Relaxed point defects in Bi2Ge3O9 (P63/m)

Each is one defect in a periodic cell, named by the atoms that it adds and removes. Nearby atoms may have rearranged, and its site needn't be the most stable one. Unless it was free, the lattice is the bulk crystal's, which may come from another functional.

Pb in place of one Bi atom (Bi31Ge48O144Pb, atomic moments summing to 0.9 μB), relaxed in r2SCAN:
224
Lattice="-7.0015 -12.1269 0 -14.0029 0 0 0 0 -19.8071" pbc="T T T"
Bi -14.009 -8.078 -19.498
Pb -6.999 -8.079 -19.486
Bi -10.495 -2.024 -19.497
Bi -3.49 -2.008 -19.496
O -18.276 -11.653 -18.784
O -15.798 -9.964 -18.779
O -8.725 -9.964 -18.787
O -18.499 -8.649 -18.777
O -11.45 -8.638 -18.793
O -14.758 -5.595 -18.789
O -7.763 -5.628 -18.781
O -12.269 -3.92 -18.788
O -5.265 -3.932 -18.785
O -14.969 -2.597 -18.789
O -7.968 -2.632 -18.778
O -11.201 -11.621 -18.749
O -5.814 -1.214 -17.361
Ge -19.206 -11.669 -17.3
Ge -12.204 -11.654 -17.315
Ge -15.297 -10.799 -17.324
Ge -8.283 -10.797 -17.304
O -13.53 -10.482 -17.344
Ge -18.005 -7.833 -17.302
Ge -11.004 -7.838 -17.299
O -16.324 -7.283 -17.326
O -9.326 -7.287 -17.25
O -12.16 -6.468 -17.301
O -5.148 -6.459 -17.261
Ge -15.707 -5.598 -17.317
Ge -8.709 -5.607 -17.3
Ge -11.794 -4.737 -17.314
Ge -4.785 -4.73 -17.301
O -10.027 -4.428 -17.32
O -3.02 -4.415 -17.312
Ge -14.496 -1.778 -17.314
Ge -7.492 -1.777 -17.326
O -12.815 -1.229 -17.309
O -8.649 -0.406 -17.338
O -1.645 -0.401 -17.317
O -6.52 -10.492 -17.249
O -18.241 -11.672 -15.84
O -11.297 -11.67 -15.815
O -15.762 -9.991 -15.84
O -8.797 -9.978 -15.847
O -18.463 -8.673 -15.837
O -11.492 -8.68 -15.845
O -14.761 -5.597 -15.844
O -7.744 -5.581 -15.842
O -12.27 -3.916 -15.843
O -5.265 -3.893 -15.841
O -14.969 -2.6 -15.843
O -7.956 -2.582 -15.839
Bi -14.002 -8.081 -15.142
Bi -6.998 -8.078 -15.14
Bi -10.496 -2.016 -15.142
Bi -3.498 -2.011 -15.14
Bi -17.49 -10.109 -14.533
Bi -10.516 -10.107 -14.53
Bi -14.001 -4.039 -14.538
Bi -6.994 -4.022 -14.533
O -13.036 -9.517 -13.833
O -6.03 -9.52 -13.838
O -15.731 -8.201 -13.835
O -8.728 -8.199 -13.836
O -13.237 -6.524 -13.838
O -6.235 -6.522 -13.835
O -9.527 -3.456 -13.839
O -2.53 -3.455 -13.838
O -12.226 -2.134 -13.838
O -5.222 -2.133 -13.83
O -9.736 -0.463 -13.833
O -2.736 -0.455 -13.834
O -19.347 -11.711 -12.358
O -12.347 -11.707 -12.362
O -15.185 -10.899 -12.363
O -8.179 -10.896 -12.363
Ge -13.508 -10.339 -12.361
Ge -6.5 -10.339 -12.363
O -17.972 -7.696 -12.361
O -10.97 -7.697 -12.357
Ge -16.206 -7.38 -12.363
Ge -9.204 -7.381 -12.362
Ge -12.291 -6.521 -12.364
Ge -5.29 -6.52 -12.361
O -15.848 -5.648 -12.365
O -8.846 -5.649 -12.364
O -11.681 -4.833 -12.366
O -4.68 -4.832 -12.355
Ge -10.001 -4.277 -12.366
Ge -3.001 -4.275 -12.365
O -14.469 -1.633 -12.366
O -7.465 -1.633 -12.363
Ge -12.703 -1.317 -12.364
Ge -5.699 -1.313 -12.359
Ge -8.789 -0.461 -12.36
Ge -1.787 -0.456 -12.362
O -13.036 -9.518 -10.889
O -6.027 -9.515 -10.893
O -15.728 -8.201 -10.893
O -8.725 -8.204 -10.893
O -13.242 -6.523 -10.895
O -6.242 -6.523 -10.893
O -9.53 -3.453 -10.894
O -2.528 -3.452 -10.894
O -12.225 -2.139 -10.895
O -5.224 -2.133 -10.888
O -9.738 -0.463 -10.89
O -2.737 -0.46 -10.892
Bi -17.499 -10.104 -10.196
Bi -10.503 -10.105 -10.196
Bi -14.001 -4.039 -10.199
Bi -6.999 -4.035 -10.196
Bi -14.001 -8.079 -9.585
Bi -6.998 -8.081 -9.587
Bi -10.5 -2.02 -9.585
Bi -3.495 -2.018 -9.584
O -18.255 -11.662 -8.89
O -11.261 -11.661 -8.886
O -15.772 -9.983 -8.886
O -8.776 -9.982 -8.893
O -18.468 -8.666 -8.894
O -11.473 -8.669 -8.892
O -14.762 -5.596 -8.893
O -7.757 -5.593 -8.893
O -12.272 -3.92 -8.894
O -5.272 -3.912 -8.889
O -14.968 -2.601 -8.894
O -7.967 -2.599 -8.887
Ge -19.209 -11.663 -7.423
Ge -12.208 -11.662 -7.413
Ge -15.297 -10.802 -7.414
Ge -8.295 -10.802 -7.424
O -13.531 -10.487 -7.41
O -6.528 -10.487 -7.443
Ge -17.999 -7.842 -7.423
Ge -10.997 -7.843 -7.424
O -16.32 -7.285 -7.419
O -9.318 -7.287 -7.442
O -12.154 -6.472 -7.429
O -5.152 -6.47 -7.439
Ge -15.711 -5.598 -7.421
Ge -8.707 -5.6 -7.423
Ge -11.795 -4.74 -7.422
Ge -4.794 -4.738 -7.421
O -10.029 -4.424 -7.421
O -3.029 -4.422 -7.425
Ge -14.496 -1.778 -7.423
Ge -7.496 -1.779 -7.413
O -12.817 -1.223 -7.426
O -5.817 -1.222 -7.404
O -8.653 -0.408 -7.409
O -1.651 -0.407 -7.424
O -8.768 -9.982 -5.95
O -18.473 -8.663 -5.951
O -14.762 -5.595 -5.95
O -7.76 -5.599 -5.95
O -12.271 -3.921 -5.951
O -14.967 -2.599 -5.95
O -18.265 -11.659 -5.948
O -11.257 -11.657 -5.943
O -15.776 -9.981 -5.943
O -11.466 -8.662 -5.948
O -5.269 -3.922 -5.946
O -7.968 -2.605 -5.943
Bi -14.009 -8.082 -5.245
Bi -6.999 -8.08 -5.24
Bi -10.494 -2.022 -5.244
Bi -3.495 -2.007 -5.242
Bi -17.508 -10.101 -4.643
Bi -10.497 -10.096 -4.643
Bi -14 -4.037 -4.645
Bi -6.997 -4.044 -4.643
O -13.036 -9.517 -3.938
O -6.028 -9.524 -3.946
O -15.735 -8.197 -3.937
O -8.731 -8.202 -3.941
O -13.258 -6.515 -3.943
O -6.243 -6.522 -3.937
O -9.53 -3.461 -3.937
O -2.512 -3.441 -3.941
O -12.225 -2.153 -3.941
O -5.224 -2.133 -3.935
O -9.736 -0.462 -3.938
O -2.731 -0.453 -3.934
O -19.331 -11.729 -2.501
O -12.347 -11.714 -2.461
O -15.18 -10.893 -2.46
O -8.161 -10.899 -2.458
Ge -6.479 -10.352 -2.468
Ge -13.499 -10.34 -2.463
O -17.977 -7.676 -2.466
O -10.995 -7.7 -2.507
Ge -16.211 -7.373 -2.467
Ge -9.228 -7.391 -2.469
Ge -12.306 -6.516 -2.474
Ge -5.289 -6.493 -2.467
O -8.86 -5.661 -2.462
O -15.843 -5.641 -2.464
O -11.689 -4.832 -2.466
O -4.67 -4.809 -2.509
Ge -10.006 -4.283 -2.466
Ge -2.989 -4.264 -2.472
O -14.468 -1.636 -2.461
O -7.472 -1.631 -2.459
Ge -12.7 -1.329 -2.471
Ge -5.706 -1.32 -2.461
Ge -8.791 -0.452 -2.463
Ge -1.781 -0.454 -2.463
O -13.024 -9.516 -0.99
O -5.962 -9.538 -1.005
O -15.734 -8.195 -0.995
O -8.788 -8.239 -0.999
O -13.247 -6.521 -0.996
O -6.24 -6.446 -0.996
O -9.531 -3.459 -0.995
O -2.525 -3.447 -0.993
O -12.225 -2.142 -0.994
O -5.228 -2.142 -0.989
O -9.745 -0.454 -0.992
O -2.734 -0.453 -0.992
Bi -17.534 -10.098 -0.287
Bi -10.473 -10.064 -0.284
Bi -6.983 -4.069 -0.286
Bi -13.999 -4.036 -0.287

Cu in place of one Ge atom (Bi12CuGe17O54, charge -3), loosely relaxed in r2SCAN:
84
Lattice="0 0 9.9035 10.5022 6.0635 0 0 12.1269 0" pbc="T T T"
Bi 6.99 4.047 0.282
Bi 0.133 4.002 0.394
Bi 3.286 10.2 0.358
O 2.868 12.448 0.609
O 6.064 9.82 0.812
O 9.491 12.57 0.919
O 5.248 14.178 0.94
O 2.618 3.529 0.958
O 6.18 6.519 1.052
O 1.649 8.067 1.053
O 9.502 15.504 1.124
O 8.399 8.438 1.257
O 0.453 2.389 2.199
O 9.297 5.849 2.176
Ge 9.449 7.602 2.418
Ge 6.563 10.292 2.428
O 1.471 10.629 2.434
Cu 2.437 12.679 2.382
Ge 10.242 16.469 2.441
Ge 2.969 4.197 2.549
O 1.803 5.58 2.547
O 3.933 7.609 2.546
Ge 8.724 12.66 2.49
Ge 5.58 13.402 2.487
O 4.644 4.786 2.566
Ge 5.28 6.467 2.554
Ge 2.161 7.323 2.55
O 7.351 13.77 2.605
O 8.178 10.963 2.711
O 5.365 11.642 2.652
O 6.169 9.104 3.634
O 9.848 12.794 3.816
O 5.039 14.295 3.899
O 6.303 6.355 3.98
O 1.772 8.153 4.048
O 9.593 15.795 3.976
O 2.493 3.463 4.068
O 9.012 7.991 4.11
O 2.399 12.562 4.234
Bi 3.187 10.499 4.398
Bi 0.002 4.067 4.658
Bi 6.995 16.025 4.696
Bi 7.172 7.982 5.177
Bi 10.5 14.27 5.254
Bi 3.439 14.037 5.352
O 4.554 11.791 5.584
O 8.586 10.111 5.798
O 7.787 14.425 5.938
O 7.771 5.447 6.012
O 0.666 5.722 5.993
O 1.804 10.091 5.988
O 5.344 3.838 6.077
O 0.897 2.84 6.177
O 4.576 9.29 6.358
O 5.157 6.609 7.104
Ge 5.068 11.135 7.149
O 2.395 7.445 7.228
O 3.049 4.595 7.32
O 9.277 7.263 7.344
Ge 4.813 4.879 7.381
Ge 8.778 5.535 7.444
Ge 1.727 5.774 7.395
Ge 8.307 10.692 7.44
O 1.601 12.637 7.365
O 10.156 16.584 7.412
Ge 0.406 1.853 7.529
Ge 4.068 8.017 7.471
Ge 1.485 10.874 7.537
Ge 7.293 13.679 7.478
O 8.583 12.431 7.623
O 6.571 10.314 7.721
O 5.703 12.914 7.664
O 3.637 11.095 8.219
O 9.155 9.726 8.619
O 7.798 14.737 8.803
O 5.229 4.198 8.943
O 7.85 5.576 8.936
O 0.936 5.705 8.951
O 1.02 2.447 9.073
O 4.4 8.409 9.142
O 1.512 9.982 9.08
Bi 3.489 2.046 9.508
Bi 10.432 14.123 9.632
Bi 6.865 8.118 9.663

Cu in place of one Ge atom (Bi12CuGe17O54, charge -1, atomic moments summing to 1.9 μB), loosely relaxed in r2SCAN:
84
Lattice="0 0 9.9035 10.5022 6.0635 0 0 12.1269 0" pbc="T T T"
Bi 0.163 3.982 0.313
Bi 7.097 16.171 0.303
Bi 3.404 10.244 0.384
O 2.604 3.703 0.748
O 5.809 6.45 0.898
O 1.974 8.062 0.886
O 5.777 9.672 0.883
O 2.689 12.626 0.981
O 9.639 15.685 1.018
O 5.112 14.313 1.13
O 10.176 12.787 1.381
O 7.803 8.411 1.66
O 0.195 1.842 1.958
O 7.528 13.764 2.199
Ge 6.71 10.143 2.325
O 8.33 10.914 2.251
Ge 3.022 4.141 2.399
O 8.781 5.748 2.375
Ge 2.104 7.259 2.457
Ge 9.072 7.499 2.526
O 5.576 11.626 2.503
Ge 8.839 12.613 2.503
Ge 5.785 13.364 2.451
Ge 10.027 16.573 2.499
Ge 5.202 6.448 2.553
O 1.171 11.1 2.581
Cu 1.747 12.943 2.599
O 4.657 4.735 2.728
O 1.869 5.495 2.716
O 3.86 7.571 2.78
O 2.555 2.795 3.434
O 1.427 8.248 3.726
O 6.352 6.502 3.878
O 6.197 9.469 3.871
O 9.443 15.711 3.947
O 2.889 12.378 3.961
O 5.452 14.108 4.026
O 8.936 8.079 4.193
O 9.428 12.586 4.16
Bi 3.515 10.166 4.564
Bi 6.953 4.047 4.673
Bi 10.394 10.147 4.718
Bi 3.62 13.951 5.162
Bi 10.392 14.229 5.221
Bi 7.012 8.056 5.261
O 5.124 4.05 5.834
O 1.027 2.689 5.933
O 0.83 5.62 5.928
O 4.506 8.659 5.928
O 1.855 9.948 5.948
O 4.38 11.628 5.934
O 7.929 14.76 6.044
O 7.604 5.568 6.101
O 8.767 9.978 6.081
Ge 0.537 1.781 7.346
O 9.364 7.283 7.314
O 1.684 12.528 7.295
O 10.037 16.563 7.285
Ge 4.826 4.77 7.409
Ge 1.723 5.634 7.435
Ge 8.722 5.618 7.448
O 2.306 7.33 7.436
Ge 3.985 7.892 7.411
Ge 1.302 10.798 7.378
Ge 5.231 11.625 7.469
O 8.637 12.498 7.508
O 5.838 13.312 7.491
Ge 7.51 13.894 7.506
O 3.065 4.49 7.586
O 5.146 6.516 7.552
O 6.536 10.44 7.592
Ge 8.309 10.761 7.587
O 5.54 3.845 8.706
O 1.002 2.538 8.86
O 0.697 5.588 8.857
O 4.409 8.76 8.882
O 1.694 10.036 8.911
O 4.175 11.686 8.866
O 7.948 5.631 9.021
O 8.797 9.904 9.03
O 8.048 14.669 8.988
Bi 6.637 8.084 9.647
Bi 3.49 14.093 9.592
Bi 0.108 8.14 9.676

Cu in place of one Ge atom (Bi12CuGe17O54, charge +1), loosely relaxed in r2SCAN:
84
Lattice="0 0 9.9035 10.5022 6.0635 0 0 12.1269 0" pbc="T T T"
Bi 3.533 9.969 0.308
Bi 10.485 10.129 0.277
Bi 7.23 16.215 0.348
O 2.577 3.911 0.736
O 6.154 6.434 0.945
O 1.855 7.965 0.909
O 5.933 9.492 0.93
O 9.782 12.616 1.029
O 9.602 15.584 1.03
O 8.54 8.331 1.068
O 4.439 14.306 1.506
O 1.497 12.008 1.836
O 0.476 2.197 2.131
O 7.255 13.737 2.057
O 9.113 5.786 2.322
Ge 3.086 4.157 2.415
Ge 9.357 7.541 2.394
Ge 6.471 10.32 2.384
O 8.123 10.939 2.358
O 5.268 11.656 2.369
Ge 8.654 12.651 2.371
Ge 5.314 6.456 2.49
Ge 2.219 7.261 2.488
Ge 5.541 13.393 2.535
Ge 10.099 16.445 2.484
O 3.98 7.616 2.57
O 1.394 10.761 2.555
O 4.734 4.753 2.668
O 1.958 5.529 2.803
Cu 1.892 1.33 2.879
O 2.569 2.948 3.623
O 1.568 8.27 3.764
O 6.395 6.506 3.865
O 6.084 9.48 3.866
O 3.017 12.526 3.937
O 9.465 12.711 3.926
O 8.913 8.159 3.992
O 9.501 15.712 3.963
O 5.501 14.041 4.175
Bi 3.505 10.147 4.614
Bi 10.422 10.1 4.63
Bi 7.028 16.182 4.681
Bi 7.081 8.089 5.19
Bi 10.436 14.16 5.194
Bi 3.724 13.903 5.389
O 0.951 2.653 5.941
O 0.75 5.588 5.932
O 1.79 10.01 5.911
O 8.652 10.057 5.856
O 5.324 3.895 6.033
O 7.792 5.614 5.967
O 4.514 8.715 5.952
O 4.3 11.686 6.024
O 8.001 14.761 6.001
O 2.352 7.271 7.327
Ge 0.549 1.794 7.413
Ge 1.702 5.606 7.4
Ge 8.776 5.61 7.41
O 5.196 6.471 7.407
Ge 4.021 7.838 7.374
Ge 1.337 10.793 7.414
Ge 8.273 10.799 7.403
O 1.692 12.535 7.383
Ge 7.501 13.912 7.446
O 10.072 16.545 7.438
Ge 4.829 4.755 7.464
O 9.374 7.293 7.455
O 6.512 10.494 7.55
O 8.634 12.529 7.454
O 5.805 13.367 7.516
O 3.053 4.43 7.554
Ge 5.196 11.666 7.557
O 8.857 9.889 8.769
O 1.069 2.627 8.881
O 7.808 5.586 8.886
O 0.733 5.659 8.856
O 4.469 8.59 8.896
O 1.811 9.927 8.863
O 7.983 14.727 8.92
O 5.26 3.906 8.983
O 4.207 11.644 8.995
Bi 3.538 2.465 9.433
Bi 0.082 8.026 9.568
Bi 6.939 8.033 9.575

Cu in place of one Ge atom (Bi12CuGe17O54, charge -2, atomic moments summing to 1 μB), loosely relaxed in r2SCAN:
84
Lattice="0 0 9.9035 10.5022 6.0635 0 0 12.1269 0" pbc="T T T"
Bi 0.187 3.964 0.342
Bi 7.103 16.163 0.302
Bi 3.333 10.443 0.462
O 2.601 3.636 0.791
O 5.774 6.458 0.879
O 1.958 8.069 0.912
O 5.783 9.729 0.858
O 2.781 12.581 0.928
O 9.611 15.673 1.027
O 5.17 14.294 1.072
O 10.163 12.79 1.392
O 7.762 8.399 1.669
O 0.156 1.864 1.928
O 8.335 10.911 2.248
O 7.529 13.765 2.236
Ge 6.719 10.131 2.312
Ge 3.009 4.129 2.427
O 8.794 5.735 2.402
Ge 5.777 13.365 2.441
Ge 5.191 6.442 2.54
Ge 2.098 7.261 2.47
Ge 9.052 7.498 2.519
O 5.584 11.627 2.511
Ge 8.835 12.608 2.517
Ge 10.046 16.548 2.513
O 1.182 11.047 2.57
O 4.655 4.726 2.707
O 1.858 5.496 2.696
Cu 1.658 12.986 2.683
O 3.852 7.557 2.8
O 2.497 2.874 3.546
O 1.425 8.215 3.766
O 6.346 6.498 3.864
O 6.197 9.475 3.861
O 9.429 15.674 3.949
O 2.874 12.388 3.99
O 5.413 14.138 3.992
O 8.928 8.082 4.19
O 9.424 12.565 4.175
Bi 3.452 10.227 4.523
Bi 6.956 4.042 4.656
Bi 10.433 10.122 4.709
Bi 6.988 8.066 5.245
Bi 3.604 13.935 5.183
Bi 10.377 14.208 5.234
O 5.127 4.067 5.809
O 0.84 5.612 5.936
O 4.503 8.68 5.899
O 4.431 11.622 5.887
O 1.033 2.69 5.965
O 1.861 9.954 5.977
O 7.921 14.752 6.044
O 7.605 5.559 6.092
O 8.798 9.976 6.073
O 9.357 7.279 7.308
O 1.677 12.529 7.3
O 10.031 16.56 7.279
Ge 0.527 1.779 7.367
Ge 4.846 4.782 7.388
Ge 1.742 5.648 7.44
Ge 8.714 5.615 7.444
O 2.321 7.344 7.422
Ge 4.003 7.919 7.393
Ge 1.293 10.801 7.399
Ge 5.259 11.585 7.428
O 5.162 6.529 7.517
O 8.658 12.497 7.503
O 5.86 13.277 7.483
Ge 7.516 13.885 7.511
O 3.088 4.509 7.586
O 6.575 10.415 7.571
Ge 8.347 10.755 7.58
O 5.603 3.853 8.654
O 4.173 11.664 8.791
O 0.996 2.517 8.884
O 0.732 5.585 8.872
O 4.424 8.767 8.867
O 7.964 5.622 9.025
O 8.828 9.908 9.026
O 1.663 10.081 8.956
O 8.05 14.647 8.999
Bi 6.561 8.116 9.62
Bi 3.508 14.04 9.56
Bi 0.116 8.148 9.701

Cu in place of one Ge atom (Bi12CuGe17O54, atomic moments summing to 1 μB), loosely relaxed in r2SCAN:
84
Lattice="0 0 9.9035 10.5022 6.0635 0 0 12.1269 0" pbc="T T T"
Bi 0.007 4.026 0.306
Bi 3.458 10.032 0.336
Bi 7.257 16.216 0.361
O 2.582 3.895 0.76
O 6.127 6.443 0.934
O 1.878 7.942 0.861
O 5.896 9.505 0.939
O 9.599 15.589 1
O 8.46 8.339 1.108
O 9.819 12.64 1.062
O 4.465 14.312 1.51
O 1.629 11.855 1.619
O 0.444 2.192 2.103
O 7.269 13.752 2.071
O 9.151 5.782 2.295
O 8.132 10.951 2.304
Ge 3.091 4.147 2.442
Ge 9.354 7.546 2.391
Ge 6.484 10.326 2.372
O 5.285 11.667 2.389
Ge 8.667 12.66 2.378
Ge 5.301 6.467 2.487
Ge 2.206 7.256 2.457
O 1.445 10.642 2.48
Ge 10.152 16.441 2.45
O 3.963 7.621 2.573
Ge 5.556 13.404 2.554
O 4.739 4.767 2.673
Cu 1.898 1.21 2.783
O 1.949 5.526 2.785
O 2.599 2.965 3.653
O 1.512 8.255 3.712
O 6.391 6.525 3.857
O 6.112 9.515 3.871
O 9.504 15.709 3.922
O 8.911 8.154 4.003
O 2.97 12.45 4.029
O 9.436 12.688 3.953
O 5.481 14.049 4.188
Bi 10.434 10.08 4.633
Bi 3.492 10.238 4.596
Bi 7.005 4.058 4.685
Bi 7.062 8.105 5.188
Bi 10.433 14.171 5.167
Bi 3.635 13.916 5.344
O 0.775 5.583 5.923
O 4.522 8.68 5.916
O 1.764 10.003 5.875
O 8.656 10.067 5.871
O 0.959 2.664 5.972
O 7.781 5.62 5.962
O 7.991 14.755 5.992
O 5.338 3.938 6.062
O 4.281 11.648 6.107
O 2.357 7.279 7.338
Ge 0.541 1.79 7.43
Ge 1.708 5.612 7.403
Ge 8.764 5.611 7.403
O 9.367 7.292 7.446
Ge 4.023 7.874 7.373
Ge 1.324 10.789 7.379
Ge 8.29 10.798 7.428
O 1.679 12.53 7.363
Ge 7.503 13.913 7.447
O 10.059 16.544 7.41
Ge 4.837 4.772 7.506
O 5.189 6.494 7.511
O 8.644 12.534 7.472
O 5.814 13.369 7.546
O 3.062 4.44 7.572
O 6.528 10.512 7.612
Ge 5.196 11.672 7.611
O 1.803 9.926 8.825
O 8.883 9.868 8.776
O 1.072 2.591 8.908
O 0.732 5.644 8.856
O 7.808 5.585 8.883
O 4.449 8.698 8.864
O 7.995 14.736 8.913
O 5.276 3.901 9.007
O 4.218 11.718 9.064
Bi 3.564 2.451 9.458
Bi 0.087 8.015 9.56
Bi 6.896 8.059 9.584

Cr in place of one Bi atom (Bi11CrGe18O54, charge +3, atomic moments summing to 3.6 μB), loosely relaxed in r2SCAN:
84
Lattice="0 0 9.9035 10.5022 6.0635 0 0 12.1269 0" pbc="T T T"
Bi 7.076 16.088 0.255
Bi 3.589 10.077 0.379
O 2.652 3.584 0.929
O 9.784 11.884 0.869
O 8.784 8.51 0.983
O 5.365 14.311 1.004
O 9.535 15.498 0.971
O 6.273 6.541 1.112
O 1.652 8.085 1.138
O 6.048 9.553 1.087
O 2.924 12.674 1.11
O 8.918 5.776 2.088
O 7.639 13.558 2.182
Ge 9.284 7.497 2.338
O 1.201 10.918 2.32
Ge 9.999 16.505 2.347
Ge 8.92 12.339 2.357
Ge 5.877 13.392 2.421
O 0.544 1.666 2.541
Ge 3.055 4.25 2.482
Ge 5.254 6.516 2.543
O 3.913 7.655 2.519
O 5.362 11.706 2.504
Ge 1.838 12.591 2.476
O 4.739 4.799 2.597
Ge 2.136 7.324 2.642
Ge 6.489 10.318 2.616
O 1.912 5.583 2.79
O 8.142 10.867 2.991
O 10.142 12.953 3.454
O 2.602 3.201 3.836
O 8.75 8.118 3.9
O 5.454 14.206 3.935
O 9.48 15.862 3.907
O 6.215 6.49 4.026
O 5.903 9.413 4.005
O 2.734 12.455 4.002
O 1.816 8.357 4.061
Bi 0.221 3.833 4.622
Bi 6.908 4.172 4.634
Bi 3.379 10.089 4.772
Bi 10.381 14.319 5.11
Bi 3.678 14.037 5.2
Bi 7.105 8.048 5.252
O 0.891 5.541 5.778
O 5.184 3.899 5.939
O 7.944 14.888 5.924
O 7.721 5.666 5.984
O 8.96 9.816 5.979
O 1.62 10.169 6.017
O 4.185 11.741 5.976
O 1.125 2.509 6.076
O 4.321 8.833 6.215
O 8.631 12.585 7.035
O 6.535 10.496 7.151
Ge 8.274 10.873 7.165
Ge 1.648 5.538 7.349
Ge 7.486 13.939 7.332
Ge 4.724 4.72 7.44
O 5.061 6.449 7.365
O 9.28 7.333 7.415
Ge 5.218 11.65 7.406
O 5.819 13.344 7.403
Ge 8.676 5.649 7.462
Ge 0.443 1.845 7.561
O 2.971 4.379 7.571
O 2.224 7.224 7.623
Ge 3.907 7.802 7.567
Ge 1.229 10.866 7.59
O 9.974 16.581 7.59
O 1.539 12.593 7.908
O 0.44 5.521 8.641
O 8.589 10.228 8.828
O 8.015 14.653 8.844
O 5.318 3.865 8.859
O 7.689 5.637 8.914
O 1.758 9.848 8.944
O 4.321 11.541 8.897
O 0.513 2.896 8.994
O 4.47 8.513 9.078
Bi 0.167 8.132 9.558
Bi 3.614 2.104 9.665
Bi 6.958 8.064 9.696
Cr 10.083 10.35 9.668

Cr in place of one Bi atom (Bi11CrGe18O54, charge +2, atomic moments summing to 0.9 μB), loosely relaxed in r2SCAN:
84
Lattice="0 0 9.9035 10.5022 6.0635 0 0 12.1269 0" pbc="T T T"
Bi 7.026 16.142 0.281
Bi 3.664 10.136 0.417
O 2.68 3.587 0.898
O 9.587 15.69 0.888
O 6.012 9.614 1.005
O 5.373 14.257 0.977
O 6.203 6.512 1.055
O 1.597 8.133 1.077
O 8.619 8.423 1.082
O 9.838 11.326 1.083
O 2.913 12.676 1.093
O 7.649 13.333 1.972
O 8.88 5.751 2.288
O 0.518 1.697 2.404
Ge 9.254 7.482 2.418
O 3.937 7.686 2.428
O 1.219 10.963 2.375
Ge 8.87 12.141 2.421
Ge 5.877 13.321 2.376
Ge 10.033 16.519 2.383
Ge 3.032 4.261 2.462
Ge 5.258 6.515 2.536
Ge 2.171 7.363 2.545
O 5.308 11.653 2.547
Ge 1.844 12.653 2.478
O 4.718 4.809 2.612
Ge 6.408 10.231 2.609
O 1.909 5.628 2.666
O 8.041 10.739 3.085
O 10.04 12.7 3.559
O 9.499 15.673 3.821
O 2.568 3.284 3.856
O 5.511 14.16 3.883
O 6.266 6.496 3.977
O 8.859 8.092 4.026
O 1.785 8.289 3.996
O 5.859 9.284 3.959
O 2.693 12.562 4.012
Bi 0.188 3.909 4.609
Bi 6.971 4.15 4.601
Bi 3.385 10.127 4.701
Bi 10.429 14.211 5.087
Bi 3.723 14.071 5.176
Bi 7.097 8.018 5.257
O 0.875 5.632 5.782
O 5.264 3.965 5.932
O 7.832 5.65 5.936
O 1.578 10.2 5.944
O 7.976 14.858 5.914
O 8.93 9.912 5.966
O 4.181 11.743 5.981
O 1.081 2.728 6.195
O 4.258 8.873 6.217
Ge 8.255 10.913 7.192
O 8.649 12.614 7.191
Ge 1.712 5.578 7.301
O 6.532 10.509 7.28
Ge 4.78 4.75 7.426
O 5.062 6.494 7.355
Ge 5.202 11.679 7.397
O 5.83 13.366 7.388
Ge 7.49 13.991 7.352
Ge 0.416 1.852 7.54
O 3.008 4.418 7.53
Ge 8.664 5.631 7.472
O 9.266 7.336 7.467
Ge 1.266 10.922 7.499
Ge 3.911 7.853 7.569
O 2.221 7.247 7.677
O 10.016 16.624 7.702
O 1.575 12.65 7.796
O 0.462 5.388 8.6
O 8.679 10.188 8.819
O 8.013 14.763 8.832
O 5.298 3.901 8.872
O 7.638 5.648 8.882
O 1.808 9.953 8.895
O 4.326 11.599 8.909
O 0.466 2.804 9.116
O 4.451 8.533 9.095
Bi 0.205 8.475 9.431
Cr 10.172 10.314 9.629
Bi 3.633 14.211 9.643
Bi 6.911 8.032 9.667

P in place of one O atom (Bi12Ge18O53P, charge -1), loosely relaxed in r2SCAN:
84
Lattice="0 0 9.9035 10.5022 6.0635 0 0 12.1269 0" pbc="T T T"
Bi 0.372 3.829 0.263
Bi 3.474 10.118 0.339
Bi 6.993 16.147 0.278
O 5.82 6.398 0.814
O 2.028 8.242 0.818
O 2.684 3.476 0.933
O 9.563 15.902 0.872
O 8.505 8.036 0.959
O 5.333 14.274 1.01
O 5.722 9.253 1.13
O 2.836 12.58 1.09
P 8.487 10.898 1.562
O 10.403 13.478 1.785
O 0.428 1.589 2.241
O 1.755 5.573 2.4
Ge 5.136 6.573 2.446
Ge 1.893 7.369 2.382
Ge 9.154 7.381 2.443
Ge 6.489 10.32 2.354
O 5.351 11.732 2.415
Ge 3.002 4.285 2.471
O 1.167 10.875 2.489
Ge 1.767 12.567 2.477
Ge 5.773 13.452 2.502
Ge 9.967 16.425 2.506
O 8.823 5.661 2.64
Ge 8.924 12.8 2.587
O 7.509 13.936 2.623
O 4.656 4.845 2.694
O 3.734 7.593 2.672
O 6.406 6.71 3.638
O 2.433 3.362 3.849
O 1.589 8.185 3.922
O 8.833 8.263 3.927
O 6.035 9.626 3.93
O 9.479 15.551 3.943
O 2.612 12.565 4.017
O 5.163 14.217 3.963
O 9.524 12.579 4.242
Bi 3.556 9.992 4.644
Bi 10.407 10.234 4.613
Bi 6.929 16.061 4.67
Bi 7.019 8.128 5.133
Bi 3.368 2.035 5.236
Bi 10.479 14.178 5.336
O 8.536 10.158 5.718
O 4.46 8.38 5.769
O 5.111 4.008 5.878
O 0.903 2.759 5.977
O 7.601 5.542 5.972
O 4.468 11.368 6.039
O 7.916 14.691 6.029
O 0.642 5.644 6.102
O 1.908 9.868 6.086
O 1.505 12.579 7.095
O 9.246 7.265 7.294
O 9.991 16.537 7.306
Ge 0.373 1.906 7.415
Ge 4.745 4.736 7.431
Ge 8.656 5.585 7.371
Ge 3.942 7.851 7.359
Ge 8.493 10.736 7.377
Ge 1.254 10.869 7.371
O 2.974 4.454 7.493
Ge 1.657 5.644 7.527
O 2.257 7.338 7.46
Ge 5.347 11.492 7.543
O 5.898 13.203 7.461
Ge 7.548 13.816 7.507
O 8.752 12.484 7.57
O 5.06 6.472 7.659
O 6.77 10.426 7.845
O 9.644 9.71 8.24
O 4.426 8.942 8.639
O 5.35 3.789 8.773
O 7.742 5.596 8.877
O 4.304 11.692 8.949
O 1.188 2.239 8.955
O 1.62 10.179 8.967
O 8.001 14.682 8.962
O 0.936 5.656 9.13
Bi 6.753 7.935 9.588
Bi 3.639 14.018 9.571
Bi 0.146 8.341 9.651
